Relaxed crystal structures

Ba2NiSi3 (P-62m), relaxed in r2SCAN:
{"group": "P-62m", "cell": {"a": 11.429, "c": 3.89}, "sites": [["Ba", "3f", 0.2874, 0, 0], ["Ba", "3f", 0.6178, 0, 0], ["Ni", "1a", 0, 0, 0], ["Ni", "2c", "1/3", "2/3", 0], ["Si", "3g", 0.8777, 0, 0.5], ["Si", "6k", 0.2207, 0.5381, 0.5]]}

NbSi2 (P6222), relaxed in r2SCAN:
{"group": "P6_222", "cell": {"a": 4.796, "c": 6.579}, "sites": [["Nb", "3c", 0.5, 0, 0], ["Si", "6i", 0.1584, 0.3168, 0]]}

Zr5SiSb3 (P63/mcm), relaxed in r2SCAN:
{"group": "P6_3/mcm", "cell": {"a": 8.642, "c": 5.837}, "sites": [["Zr", "4d", "1/3", "2/3", 0], ["Zr", "6g", 0.26, 0, 0.25], ["Si", "2b", 0, 0, 0], ["Sb", "6g", 0.6047, 0, 0.25]]}

TaSi2 (P6422), relaxed in r2SCAN:
{"group": "P6_422", "cell": {"a": 4.779, "c": 6.555}, "sites": [["Ta", "3c", 0.5, 0, 0], ["Si", "6i", 0.1583, 0.3166, 0]]}
